Relaxed point defects in MgCd3S4 (P-43m)

Each is one defect in a periodic cell, named by the atoms that it adds and removes. Nearby atoms may have rearranged, and its site needn't be the most stable one. Unless it was free, the lattice is the bulk crystal's, which may come from another functional.

One S vacancy (Cd18Mg6S23, charge +2), relaxed in r2SCAN:
47
Lattice="-5.8221 -5.8221 5.8221 -5.8221 5.8221 5.8221 -5.8221 0 -11.6443" pbc="T T T"
S -10.188 4.367 -7.271
S -7.26 1.359 -7.244
Cd -8.369 -2.567 -6.173
Mg -5.772 0.042 -5.794
Cd -8.774 2.851 -5.796
S -7.183 -1.385 -4.37
S -10.227 1.361 -4.409
S -4.388 1.442 -4.412
S -13.077 4.375 -4.358
Cd -8.713 0.021 -2.901
Cd -2.933 0.004 -2.942
Cd -11.606 2.851 -2.949
Cd -11.995 -2.565 -2.553
S -10.193 -1.377 -1.373
S -4.386 -1.397 -1.409
S -13.048 1.36 -1.428
S -7.243 1.444 -1.428
S -10.266 4.376 -1.408
Cd -8.713 -2.899 0.042
Mg -5.845 -0.002 -0.032
Cd -8.725 2.884 0.044
Mg -11.597 0.045 0.064
S -13.061 -1.44 1.367
S -7.233 -1.392 1.415
S -4.433 1.415 1.369
S -7.238 4.422 1.412
S -10.199 1.418 1.461
Cd -2.981 0.03 2.848
Cd -11.61 -2.925 2.912
Cd -5.838 -2.909 2.865
Cd -8.703 -0.006 2.943
Cd -11.579 2.914 2.927
Cd -5.834 2.879 2.858
Cd -14.201 -0.359 3.263
S -7.252 -4.376 4.385
S -10.245 -1.395 4.398
S -4.432 -1.423 4.39
S -7.218 1.432 4.417
S -13.027 1.456 4.434
Mg -6.171 5.46 5.469
Cd -8.789 -2.919 5.793
Mg -11.619 0.007 5.85
Mg -5.83 0.002 5.815
Cd -8.756 2.887 5.809
S -7.261 -1.43 7.202
S -10.234 1.434 7.238
Cd -8.771 0.023 8.68

One S vacancy (Cd18Mg6S23, charge -2), relaxed in r2SCAN:
47
Lattice="-5.8221 -5.8221 5.8221 -5.8221 5.8221 5.8221 -5.8221 0 -11.6443" pbc="T T T"
Cd -8.798 -0.113 -8.526
S -7.285 1.458 -7.256
S -10.18 -1.612 -6.982
Mg -5.794 0.052 -5.946
Cd -8.712 2.95 -5.812
Mg -11.651 -0.062 -5.747
Mg -11.808 -5.626 -5.606
Cd -8.701 -3.359 -5.278
S -7.144 -1.355 -4.462
S -10.223 1.434 -4.406
S -13.114 -1.374 -4.317
Cd -11.672 -3.606 -3.639
Cd -2.938 -0.006 -2.963
Cd -8.739 -0.074 -2.941
Cd -5.818 2.896 -2.944
Cd -11.591 2.974 -2.888
Cd -14.535 0.05 -2.793
S -10.284 -1.579 -1.622
S -10.093 4.628 -1.634
S -4.399 -1.409 -1.396
S -7.24 1.408 -1.426
S -12.978 1.473 -1.391
S -16.136 -1.262 -1.239
Cd -8.733 -2.863 -0.105
Mg -11.566 -0.096 -0.14
Cd -8.772 3.023 -0.146
Mg -5.814 0.032 0.035
S -10.197 1.437 1.317
S -10.201 -4.388 1.357
S -12.987 -1.405 1.389
S -7.231 -1.41 1.43
S -7.229 4.37 1.415
S -1.514 -1.445 1.476
S -4.417 1.401 1.533
Cd -14.501 0.501 2.456
Cd -8.748 0.034 2.888
Cd -11.639 2.92 2.873
Cd -5.818 -2.87 3.007
Cd -5.789 2.984 3.021
S -7.34 -4.392 4.38
S -10.221 -1.419 4.411
S -12.977 1.428 4.44
S -7.221 1.397 4.434
Cd -8.73 -2.895 5.919
Mg -11.63 -0.002 5.85
Cd -8.758 2.864 5.861
S -10.264 1.413 7.313

One S vacancy (Cd18Mg6S23, charge +1, atomic moments summing to 0.3 μB), relaxed in r2SCAN:
47
Lattice="-5.8221 -5.8221 5.8221 -5.8221 5.8221 5.8221 -5.8221 0 -11.6443" pbc="T T T"
S -7.233 1.382 -7.251
S -10.222 -1.475 -7.195
Cd -8.627 -2.873 -5.836
Mg -11.636 -0.013 -5.82
Mg -5.791 0.005 -5.815
Cd -8.726 2.886 -5.801
S -13.03 -1.468 -4.416
S -7.206 -1.41 -4.379
S -10.227 1.396 -4.406
S -4.417 1.443 -4.405
S -13.067 4.385 -4.371
Cd -8.711 0.021 -2.907
Cd -2.935 0.01 -2.929
Cd -11.614 2.889 -2.898
Cd -11.699 -2.823 -2.777
S -10.217 4.454 -1.466
S -16.02 -1.439 -1.432
S -10.185 -1.401 -1.39
S -4.389 -1.405 -1.403
S -13.063 1.384 -1.409
S -7.233 1.438 -1.417
Cd -8.7 -2.921 0.027
Mg -11.621 0.01 0.031
Mg -5.832 0.001 -0.01
Cd -8.73 2.941 -0.017
S -13.096 -1.379 1.408
S -7.22 -1.412 1.428
S -10.204 1.434 1.413
S -4.411 1.401 1.415
S -7.241 4.423 1.419
Cd -14.593 0.103 2.848
Cd -11.656 -2.879 2.911
Cd -5.806 -2.924 2.888
Cd -8.719 0.006 2.911
Cd -2.955 -0.017 2.915
Cd -11.604 2.903 2.932
Cd -5.838 2.895 2.884
S -7.234 -4.395 4.404
S -10.22 -1.405 4.403
S -13.062 1.423 4.393
S -7.219 1.411 4.417
Mg -5.997 5.619 5.644
Cd -8.764 -2.925 5.817
Mg -11.649 -0.006 5.811
Cd -8.742 2.888 5.814
S -10.224 1.398 7.231
Cd -8.724 -0.011 8.695

One S vacancy (Cd18Mg6S23, charge -1, atomic moments summing to 0.5 μB), relaxed in r2SCAN:
47
Lattice="-5.8221 -5.8221 5.8221 -5.8221 5.8221 5.8221 -5.8221 0 -11.6443" pbc="T T T"
S -7.283 -1.415 -10.169
Cd -8.777 -0.086 -8.559
S -7.225 1.456 -7.281
S -10.165 -1.6 -7.02
Mg -5.812 0.013 -5.905
Mg -11.634 -0.06 -5.766
Cd -8.697 2.935 -5.828
Mg -11.743 -5.698 -5.667
Cd -8.827 -3.304 -5.358
S -7.204 -1.421 -4.462
S -10.218 1.431 -4.407
S -4.413 1.436 -4.436
S -13.04 -1.455 -4.333
Cd -11.442 -3.387 -3.374
Cd -8.727 -0.058 -2.935
Cd -2.932 0.021 -2.927
Cd -11.608 2.938 -2.868
Cd -14.506 -0.002 -2.848
S -10.285 -1.569 -1.595
S -10.125 4.603 -1.609
S -4.401 -1.411 -1.401
S -7.243 1.415 -1.43
S -13.044 1.46 -1.371
S -16.105 -1.295 -1.285
Cd -8.734 -2.89 -0.071
Mg -11.601 -0.076 -0.113
Cd -8.756 3.02 -0.121
Mg -5.82 0.024 0.027
S -10.196 1.429 1.316
S -13.062 -1.35 1.402
S -7.227 -1.43 1.428
S -7.238 4.41 1.419
S -4.414 1.397 1.52
Cd -14.657 0.461 2.501
Cd -11.675 -2.881 2.876
Cd -8.738 0.028 2.886
Cd -11.626 2.91 2.872
Cd -5.791 -2.896 2.973
Cd -5.812 2.971 2.989
S -7.282 -4.385 4.43
S -10.226 -1.41 4.406
S -13.045 1.417 4.37
S -7.217 1.394 4.436
Mg -11.654 0.018 5.813
Cd -8.737 2.891 5.85
Cd -8.756 -2.891 5.9
S -10.23 1.396 7.278

One interstitial S atom (Cd18Mg6S25, charge -2), relaxed in r2SCAN:
49
Lattice="-5.8221 -5.8221 5.8221 -5.8221 5.8221 5.8221 -5.8221 0 -11.6443" pbc="T T T"
S -7.271 1.403 -7.34
Mg -5.809 0.091 -5.895
Cd -8.759 2.798 -5.859
Cd -8.736 -2.928 -5.765
Mg -11.634 -0.067 -5.821
S -10.608 -4.41 -4.463
S -7.247 -1.078 -4.432
S -10.279 1.381 -4.442
S -4.367 1.407 -4.439
Cd -2.951 -0.088 -3.013
Cd -11.64 2.97 -3.02
Cd -5.923 -2.93 -2.934
Cd -11.686 -2.825 -2.9
Cd -8.787 0.051 -2.861
Cd -5.809 2.802 -2.913
S -13.045 1.431 -1.694
S -4.436 -1.458 -1.466
S -10.223 4.423 -1.462
S -10.309 -1.339 -1.358
S -7.202 1.382 -1.372
S -7.249 -4.41 -1.077
Mg -0.112 -0.03 -0.097
Cd -8.764 -2.809 0.036
Mg -5.809 -0.048 -0.007
Cd -8.686 2.947 -0.048
Mg -11.776 0.111 0.12
S -13.063 -1.715 1.39
S -9.965 1.418 1.414
S -4.39 1.369 1.391
S -7.17 -1.42 1.46
S -13.169 1.47 1.49
S -7.173 4.333 1.451
Cd -5.796 -2.964 2.902
Cd -2.899 -0.07 2.877
Cd -8.673 -0.021 2.936
Cd -14.579 0.053 2.888
Cd -5.782 2.837 2.927
S -7.313 -4.454 4.282
S -4.394 -1.46 4.395
S -10.233 -1.442 4.386
S -7.192 1.381 4.442
S -4.407 4.383 4.389
Cd -8.743 -2.973 5.755
Cd -8.792 2.843 5.758
Mg -11.627 -0.054 5.874
S -7.318 4.368 7.123
S -7.298 -1.449 7.15
S -10.222 1.38 7.228
Cd -8.729 -0.038 8.683

One interstitial S atom (Cd18Mg6S25, charge -1, atomic moments summing to 0.7 μB), relaxed in r2SCAN:
49
Lattice="-5.8221 -5.8221 5.8221 -5.8221 5.8221 5.8221 -5.8221 0 -11.6443" pbc="T T T"
S -7.22 1.392 -7.367
Cd -8.635 -2.851 -5.872
Mg -5.794 0.094 -5.877
Cd -8.758 2.766 -5.909
S -10.328 -4.427 -4.473
S -10.287 1.382 -4.467
S -7.247 -1.098 -4.412
S -4.376 1.405 -4.393
Cd -11.605 -2.889 -2.954
Cd -2.922 -0.054 -2.95
Cd -11.636 2.972 -3.038
Cd -8.817 0.073 -2.868
Cd -5.841 2.782 -2.869
Cd -5.965 -2.833 -2.846
S -13.069 1.419 -1.727
S -10.294 -1.38 -1.386
S -4.434 -1.416 -1.418
S -10.244 4.413 -1.448
S -7.277 1.388 -1.331
S -7.256 -4.391 -1.112
Mg -11.829 0 0.009
Mg -5.847 -0.027 0.024
Cd -8.776 2.933 0.004
Cd -8.782 -2.823 0.073
S -13.088 -1.741 1.391
S -10.165 1.405 1.434
S -4.408 1.385 1.393
S -7.232 -1.389 1.485
S -13.091 1.454 1.458
S -7.23 4.334 1.451
Cd -2.899 -0.045 2.85
Cd -5.807 -2.938 2.897
Cd -5.812 2.847 2.921
Cd -14.463 -0.053 2.951
Cd -8.768 -0.013 2.958
S -7.254 -4.442 4.337
S -10.274 -1.454 4.413
S -4.388 -1.43 4.372
S -7.239 1.385 4.419
S -4.383 4.368 4.357
Cd -8.75 -2.974 5.76
Mg -5.834 -0.057 5.794
Cd -8.765 2.879 5.786
Mg -11.651 -0.05 5.892
S -7.249 -1.492 7.148
S -7.263 4.421 7.116
S -10.234 1.402 7.217
Cd -8.737 -0.065 8.617
Mg -11.639 -0.016 11.554

S in place of one Mg atom (Cd18Mg5S25, charge -2), relaxed in r2SCAN:
48
Lattice="-5.8221 -5.8221 5.8221 -5.8221 5.8221 5.8221 -5.8221 0 -11.6443" pbc="T T T"
S -7.28 1.41 -7.243
Cd -8.594 -2.673 -6.171
Mg -5.778 0.049 -5.873
Cd -8.846 2.932 -5.924
S -10.84 -5.179 -4.36
S -7.17 -1.295 -4.437
S -10.246 1.362 -4.445
S -4.379 1.416 -4.427
S -9.545 -3.495 -4.044
Cd -11.726 2.874 -3
Cd -5.968 -2.949 -2.916
Cd -11.757 -2.845 -2.901
Cd -8.807 -0.065 -2.927
Cd -2.871 -0.003 -2.889
Cd -5.852 2.866 -2.946
S -4.444 -1.478 -1.48
S -13.113 1.34 -1.498
S -7.265 1.364 -1.443
S -10.317 -1.336 -1.317
S -10.315 4.211 -1.3
Cd -8.76 -2.921 -0.083
Mg -5.807 -0.04 -0.056
Mg -11.76 0.034 0.065
Cd -8.74 2.795 0.062
S -7.258 -1.431 1.341
S -4.405 1.4 1.314
S -13.123 -1.48 1.412
S -7.26 4.338 1.403
S -10.299 1.372 1.482
Cd -2.799 -0.011 2.721
Cd -5.902 -2.995 2.869
Cd -14.741 -0.218 2.911
Cd -8.747 -0.072 2.895
Cd -5.746 2.88 2.898
S -4.451 -1.33 4.198
S -7.251 1.366 4.338
S -7.195 -4.475 4.372
S -10.274 -1.456 4.379
S -13.147 1.293 4.388
S -4.497 4.398 4.386
Cd -8.681 -2.999 5.677
Mg -11.691 -0.054 5.809
Mg -5.824 -0.035 5.76
Cd -8.723 2.882 5.797
S -7.226 4.327 7.14
S -7.284 -1.423 7.151
S -10.265 1.378 7.166
Cd -8.864 -0.12 8.702

S in place of one Mg atom (Cd18Mg5S25, charge +3, atomic moments summing to 0.7 μB), loosely relaxed in r2SCAN:
48
Lattice="-5.8221 -5.8221 5.8221 -5.8221 5.8221 5.8221 -5.8221 0 -11.6443" pbc="T T T"
S -7.237 1.391 -7.191
Cd -8.686 -2.873 -5.918
Mg -5.86 -0.008 -5.721
Cd -8.67 2.864 -5.705
S -10.508 -4.522 -4.537
S -7.311 -1.46 -4.374
S -10.261 1.413 -4.416
S -4.426 1.424 -4.331
Cd -3.02 -0.13 -2.972
Cd -5.849 -2.926 -2.91
Cd -8.761 -0.004 -2.889
Cd -5.86 2.919 -2.866
Cd -11.778 -2.819 -2.791
Cd -11.485 2.852 -2.816
S -10.242 -1.429 -1.406
S -4.457 -1.389 -1.381
S -13.058 1.432 -1.448
S -7.291 1.428 -1.408
S -10.273 4.453 -1.368
Cd -8.785 -2.949 0.013
Mg -11.619 0.026 0.012
Mg -5.945 -0.027 0.009
Cd -8.738 2.924 0.019
S -1.26 -1.105 1.246
S -13.051 -1.383 1.415
S -10.225 1.447 1.431
S -4.471 1.375 1.386
S -7.237 4.465 1.408
S -7.293 -1.482 1.461
Cd -5.729 -2.854 2.832
Cd -5.937 2.866 2.824
Cd -8.767 -0.007 2.896
Cd -14.516 -0.124 2.981
Cd -2.999 0.161 2.981
S -10.237 -1.409 4.408
S -4.398 -1.42 4.38
S -13.12 1.429 4.379
S -7.236 1.406 4.397
S -7.102 -4.544 4.685
Cd -8.813 2.843 5.641
Mg -11.668 0.034 5.776
Mg -5.82 0.003 5.799
S -5.903 -5.735 5.88
Cd -8.876 -2.835 5.933
S -7.22 -1.437 7.188
S -10.213 1.441 7.207
Cd -8.641 0.079 8.615
S -10.025 -1.601 10.011

S in place of one Mg atom (Cd18Mg5S25, charge -1, atomic moments summing to 0.6 μB), loosely relaxed in r2SCAN:
48
Lattice="-5.8221 -5.8221 5.8221 -5.8221 5.8221 5.8221 -5.8221 0 -11.6443" pbc="T T T"
S -7.244 1.37 -7.296
Cd -8.673 -2.748 -5.987
Mg -5.803 0.017 -5.859
Cd -8.776 2.884 -5.903
S -7.212 -1.37 -4.423
S -10.245 1.396 -4.427
S -4.403 1.409 -4.444
S -9.881 -3.989 -4.06
Cd -11.726 2.892 -2.974
Cd -5.867 -2.932 -2.911
Cd -11.812 -2.756 -2.852
Cd -8.75 0.009 -2.935
Cd -2.886 0.038 -2.885
Cd -5.797 2.885 -2.929
S -4.441 -1.427 -1.463
S -10.244 -1.369 -1.4
S -13.11 1.383 -1.425
S -7.25 1.416 -1.44
S -10.275 4.335 -1.411
Cd -8.737 -2.929 -0.044
Mg -11.676 0.022 0.01
Mg -5.83 -0.013 -0.037
Cd -8.742 2.885 0.007
S -16.572 0.162 0.837
S -13.041 -1.485 1.364
S -7.266 -1.408 1.363
S -10.258 1.412 1.419
S -4.436 1.414 1.356
S -7.275 4.391 1.4
Cd -2.913 -0.036 2.787
Cd -5.936 -2.962 2.912
Cd -14.524 -0.193 2.934
Cd -8.756 -0.032 2.891
Cd -5.834 2.894 2.884
S -4.468 -1.378 4.327
S -7.246 -4.434 4.395
S -10.267 -1.41 4.394
S -13.066 1.369 4.405
S -7.279 1.399 4.366
S -4.421 4.328 4.353
Cd -8.724 -2.969 5.719
Mg -11.663 -0.015 5.84
Mg -5.852 0.012 5.788
Cd -8.767 2.905 5.8
S -7.31 -1.375 7.178
S -10.276 1.426 7.219
S -7.285 4.339 7.2
Cd -8.843 -0.028 8.733

S in place of one Cd atom (Cd17Mg6S25, charge +4), loosely relaxed in r2SCAN:
48
Lattice="-5.8221 -5.8221 5.8221 -5.8221 5.8221 5.8221 -5.8221 0 -11.6443" pbc="T T T"
S -7.021 1.778 -7.552
Cd -8.556 -2.71 -5.964
Mg -11.545 -0.001 -5.872
Mg -5.636 0.025 -5.83
Cd -8.909 3.11 -5.681
S -7.111 -1.369 -4.474
S -10.209 1.379 -4.42
S -4.425 1.476 -4.372
S -13.052 4.371 -4.368
S -10.423 -4.053 -4.08
S -12.862 -1.708 -4.07
Cd -8.57 0.072 -3.067
S -11.64 -2.881 -2.916
Cd -2.91 0 -2.911
Cd -11.643 2.86 -2.912
Cd -5.835 2.909 -2.821
S -10.421 -1.701 -1.72
S -10.239 4.372 -1.451
S -4.376 -1.41 -1.416
S -13.078 1.382 -1.4
S -7.291 1.382 -1.406
Mg -11.736 -0.01 0.042
Mg -5.843 -0.031 -0.036
Mg -0.186 0.026 0.017
Cd -8.741 2.894 0.027
Cd -8.587 -3.088 0.111
S -10.216 1.323 1.349
S -7.268 -1.407 1.377
S -4.518 1.454 1.443
S -7.273 4.41 1.414
S -13.081 -1.422 1.453
Cd -3.063 -0.096 2.684
Cd -5.821 -2.907 2.811
Cd -8.736 -0.027 2.911
Cd -11.504 2.906 2.856
Cd -5.966 2.908 2.963
Cd -14.4 -0.098 3.138
S -7.216 -4.345 4.374
S -10.214 -1.407 4.439
S -4.388 -1.423 4.364
S -12.95 1.457 4.381
S -7.253 1.321 4.471
S -4.539 4.451 4.477
Cd -8.905 -3.102 5.684
Cd -8.726 2.898 5.789
Mg -11.632 -0.029 5.86
S -10.184 1.39 7.221
Cd -8.925 0.103 8.907

S in place of one Cd atom (Cd17Mg6S25, charge +3, atomic moments summing to 0.7 μB), loosely relaxed in r2SCAN:
48
Lattice="-5.8221 -5.8221 5.8221 -5.8221 5.8221 5.8221 -5.8221 0 -11.6443" pbc="T T T"
S -7.119 1.633 -7.62
Cd -8.578 -2.754 -5.901
Mg -5.676 0.028 -5.852
Mg -11.539 -0.026 -5.847
Cd -8.859 3.081 -5.703
S -7.151 -1.335 -4.456
S -10.179 1.375 -4.426
S -13.065 4.326 -4.391
S -10.496 -4.204 -4.222
S -12.943 -1.789 -4.203
S -11.74 -3.013 -3.028
Cd -8.632 0.028 -2.927
Cd -2.94 -0.002 -2.948
Cd -11.631 2.845 -2.928
Cd -14.701 0.078 -2.735
S -10.244 4.368 -1.453
S -4.384 -1.399 -1.404
S -10.113 -1.319 -1.357
S -13.058 1.389 -1.388
S -7.224 1.453 -1.414
Cd -8.674 -2.93 0.025
Mg -5.853 -0.014 -0.023
Mg -0.189 -0.01 0.002
Cd -8.723 2.908 0.02
Mg -11.63 0.034 0.054
S -10.234 -4.352 1.402
S -13.078 -1.367 1.423
S -7.218 -1.412 1.426
S -10.191 1.415 1.429
S -4.509 1.432 1.449
S -7.251 4.406 1.428
Cd -3.052 -0.123 2.698
Cd -5.818 -2.95 2.848
Cd -11.64 -2.885 2.915
Cd -8.712 -0.016 2.916
Cd -11.575 2.947 2.889
Cd -5.943 2.899 2.964
Cd -14.439 -0.064 3.103
S -7.25 -4.392 4.363
S -10.224 -1.399 4.423
S -4.386 -1.447 4.379
S -12.996 1.466 4.404
S -7.229 1.325 4.483
S -4.515 4.43 4.467
Cd -8.914 -3.099 5.684
Mg -11.648 -0.017 5.847
Cd -8.746 2.879 5.778
S -10.18 1.364 7.232

Mg in place of one S atom (Cd18Mg7S23, charge +2), relaxed in r2SCAN:
48
Lattice="-5.8221 -5.8221 5.8221 -5.8221 5.8221 5.8221 -5.8221 0 -11.6443" pbc="T T T"
S -7.2 -1.383 -10.15
Mg -5.852 0.013 -8.735
S -7.208 1.364 -7.261
Cd -8.445 -2.672 -6.042
Mg -11.651 -0.034 -5.795
Cd -8.679 2.993 -5.767
Mg -5.843 0.033 -5.623
S -10.144 1.377 -4.471
S -12.847 -1.58 -4.338
S -7.234 -1.44 -4.282
Cd -11.07 -3.074 -3.131
Cd -14.445 -0.128 -3.001
Cd -2.994 0.084 -2.965
Cd -11.536 2.688 -2.887
Cd -8.744 0.023 -2.825
S -10.24 -1.418 -1.393
S -4.367 -1.381 -1.403
S -13.074 1.345 -1.415
S -7.241 1.49 -1.436
S -10.311 4.485 -1.439
Cd -8.693 -2.858 0.024
Mg -5.843 0.03 -0.043
Cd -8.715 2.925 0.021
Mg -11.652 -0.031 0.054
S -4.415 1.47 1.331
S -10.288 -4.258 1.446
S -7.187 -1.379 1.427
S -10.213 1.428 1.4
S -7.286 4.466 1.419
S -13.216 -1.225 1.507
Cd -14.725 0.543 2.718
Cd -5.801 -2.964 2.818
Cd -5.862 2.904 2.822
Cd -11.707 -2.737 2.941
Cd -8.701 0.022 2.906
Cd -3.17 0.092 2.96
Cd -11.57 2.862 2.98
S -4.347 4.337 4.326
S -7.252 -4.373 4.353
S -4.448 -1.493 4.426
S -10.178 -1.37 4.43
S -13.071 1.433 4.427
S -7.185 1.432 4.425
Mg -6.096 5.509 5.411
Cd -8.806 2.823 5.748
Cd -8.661 -2.847 5.829
Mg -11.648 -0.004 5.811
S -10.158 1.345 7.25

Mg in place of one S atom (Cd18Mg7S23, charge +4), relaxed in r2SCAN:
48
Lattice="-5.8221 -5.8221 5.8221 -5.8221 5.8221 5.8221 -5.8221 0 -11.6443" pbc="T T T"
S -7.205 -1.232 -10.155
S -7.195 1.327 -7.526
S -10.291 -1.707 -6.951
Cd -8.175 -2.703 -6.062
Mg -5.667 0.076 -5.918
Cd -8.681 2.78 -5.872
Mg -11.661 -0.083 -5.713
S -7.053 -1.292 -4.413
S -10.167 1.36 -4.449
Cd -14.495 -0.018 -2.961
Cd -2.951 -0.001 -2.957
Cd -11.463 2.949 -3.002
Cd -8.573 0.113 -2.933
Cd -11.802 -2.386 -2.335
S -15.896 -1.545 -1.53
S -12.893 1.365 -1.548
S -10.119 4.429 -1.473
S -4.298 -1.396 -1.368
S -7.114 1.481 -1.383
S -9.983 -1.243 -1.296
Mg -5.774 -0.036 -0.011
Cd -8.618 2.968 0.028
Cd -8.578 -2.857 0.086
Mg -11.483 0.133 0.069
S -12.998 -1.434 1.229
S -10.137 -4.355 1.366
S -4.212 1.351 1.393
Mg -1.63 1.417 1.447
S -10.101 1.523 1.449
S -7.1 -1.395 1.535
S -7.129 4.452 1.499
Cd -11.626 -2.932 2.802
Cd -5.743 2.79 2.832
Cd -8.607 0.112 2.907
Cd -11.513 2.974 2.92
Cd -5.829 -3.027 2.972
Cd -14.076 -0.309 3.148
Cd -3.271 -0.318 3.113
S -10.372 -1.198 4.223
S -12.985 1.519 4.392
S -7.123 1.441 4.505
S -7.271 -4.403 4.627
Mg -6.24 5.139 5.169
Cd -9.068 -2.707 5.537
Mg -11.633 0.108 5.873
Cd -8.72 2.892 5.863
S -7.25 -1.717 7.228
S -10.159 1.429 7.299

Mg in place of one S atom (Cd18Mg7S23, charge -2), loosely relaxed in r2SCAN:
48
Lattice="-5.8221 -5.8221 5.8221 -5.8221 5.8221 5.8221 -5.8221 0 -11.6443" pbc="T T T"
Cd -8.823 -0.111 -8.604
S -7.371 1.374 -7.157
S -10.198 -1.532 -7.062
Cd -9.389 -4.194 -5.967
Mg -5.929 -0.048 -5.868
Mg -11.657 -0.067 -5.782
Cd -8.777 2.977 -5.847
S -4.494 1.429 -4.497
S -10.246 1.459 -4.422
S -13.022 -1.474 -4.349
S -7.307 -1.423 -4.298
Cd -11.807 -3.985 -3.575
Mg -9.193 -2.756 -3.4
Cd -3.02 -0.022 -3.033
Cd -14.476 -0.048 -2.889
Cd -8.637 0.29 -2.879
Cd -11.64 3 -2.945
S -10.046 -1.397 -1.511
S -12.898 1.396 -1.501
S -10.192 4.552 -1.525
S -4.391 -1.434 -1.415
S -7.135 1.55 -1.346
Mg -11.593 -0.054 -0.104
Cd -8.81 3.009 -0.073
Cd -8.674 -2.913 0.039
Mg -5.798 -0.012 0
S -13.075 -1.353 1.384
S -1.468 -1.382 1.377
S -10.21 1.409 1.359
S -4.38 1.358 1.416
S -7.252 4.369 1.413
S -7.194 -1.402 1.453
Cd -14.683 0.397 2.618
Cd -11.633 -2.818 2.845
Cd -8.732 0.013 2.905
Cd -5.825 2.824 2.89
Cd -11.606 2.874 2.917
Cd -5.776 -2.902 3.018
S -7.428 -4.39 4.25
S -10.214 -1.402 4.417
S -7.246 1.382 4.432
S -4.507 4.386 4.358
S -12.956 1.426 4.502
Mg -5.951 -5.696 5.708
Cd -8.695 -2.896 5.87
Mg -11.604 -0.016 5.89
Cd -8.744 2.862 5.865
S -10.224 1.399 7.31

Mg in place of one S atom (Cd18Mg7S23, charge +3, atomic moments summing to 0.4 μB), relaxed in r2SCAN:
48
Lattice="-5.8221 -5.8221 5.8221 -5.8221 5.8221 5.8221 -5.8221 0 -11.6443" pbc="T T T"
S -7.239 -1.235 -10.142
Cd -9.024 -0.229 -8.414
S -7.201 1.374 -7.465
S -10.349 -1.664 -6.971
Cd -8.338 -2.733 -5.944
Mg -5.728 0.08 -5.898
Cd -8.654 2.798 -5.87
Mg -11.7 -0.052 -5.694
S -13.056 -1.663 -4.366
S -7.1 -1.297 -4.382
S -10.18 1.382 -4.428
Cd -11.086 -2.952 -2.951
Cd -11.516 2.95 -2.979
Cd -14.461 -0.042 -2.932
Cd -2.935 0.01 -2.942
Cd -8.617 0.102 -2.873
S -15.914 -1.537 -1.511
S -12.968 1.422 -1.493
S -7.17 -4.297 -1.411
S -4.323 -1.409 -1.394
S -10.08 -1.337 -1.38
S -7.111 1.48 -1.371
S -10.164 4.431 -1.445
Mg -11.566 0.044 -0.011
Mg -5.732 -0.009 0.004
Cd -8.647 2.956 0.021
Cd -8.607 -2.811 0.066
S -13.048 -1.413 1.3
S -10.141 -4.356 1.363
S -4.172 1.379 1.41
S -10.158 1.462 1.382
S -7.098 -1.378 1.518
Mg -1.573 1.483 1.536
S -7.15 4.444 1.474
Cd -11.628 -2.927 2.807
Cd -5.746 2.814 2.832
Cd -5.831 -3.03 2.948
Cd -8.63 0.121 2.883
Cd -11.523 2.941 2.888
Cd -14.199 -0.216 3.138
S -10.358 -1.212 4.228
S -7.148 1.451 4.483
S -7.284 -4.397 4.603
Mg -6.134 5.263 5.301
Cd -8.966 -2.611 5.598
Mg -11.63 0.099 5.865
Cd -8.72 2.918 5.866
S -10.147 1.412 7.3

Mg in place of one S atom (Cd18Mg7S23, charge +1, atomic moments summing to 0.5 μB), relaxed in r2SCAN:
48
Lattice="-5.8221 -5.8221 5.8221 -5.8221 5.8221 5.8221 -5.8221 0 -11.6443" pbc="T T T"
S -7.187 -1.378 -10.144
Mg -5.802 0.058 -8.735
S -7.229 1.358 -7.228
S -10.196 -1.576 -7.107
Mg -11.621 -0.045 -5.816
Cd -8.684 2.972 -5.765
Mg -5.818 0.014 -5.659
Cd -8.681 -3.064 -5.615
S -10.16 1.385 -4.455
S -12.928 -1.517 -4.375
S -7.19 -1.408 -4.313
Cd -11.196 -3.034 -3.201
Cd -14.457 -0.057 -2.96
Cd -2.991 0.07 -2.975
Cd -8.694 0.017 -2.863
Cd -11.521 2.726 -2.844
S -10.224 -1.434 -1.451
S -10.261 4.527 -1.477
S -4.344 -1.386 -1.38
S -13.056 1.384 -1.427
S -7.23 1.49 -1.411
Cd -8.691 -2.883 -0.023
Mg -11.646 -0.038 -0.014
Mg -5.831 0.026 -0.022
Cd -8.749 2.947 -0.006
S -10.272 -4.266 1.435
S -7.199 -1.395 1.421
S -10.227 1.429 1.389
S -4.392 1.411 1.402
S -7.276 4.451 1.412
S -13.172 -1.255 1.462
Cd -14.593 0.828 2.312
Cd -5.847 2.906 2.836
Cd -5.775 -2.906 2.877
Cd -11.712 -2.754 2.923
Cd -8.719 0.02 2.893
Cd -3.133 -0.001 3.046
Cd -11.588 2.899 2.979
S -7.27 -4.363 4.349
S -10.192 -1.377 4.43
S -13.099 1.408 4.366
S -7.188 1.419 4.417
Mg -6.08 5.573 5.46
Cd -8.706 -2.878 5.848
Mg -11.675 0.013 5.785
Cd -8.773 2.823 5.792
S -10.203 1.364 7.249
S -10.186 -1.458 10.169
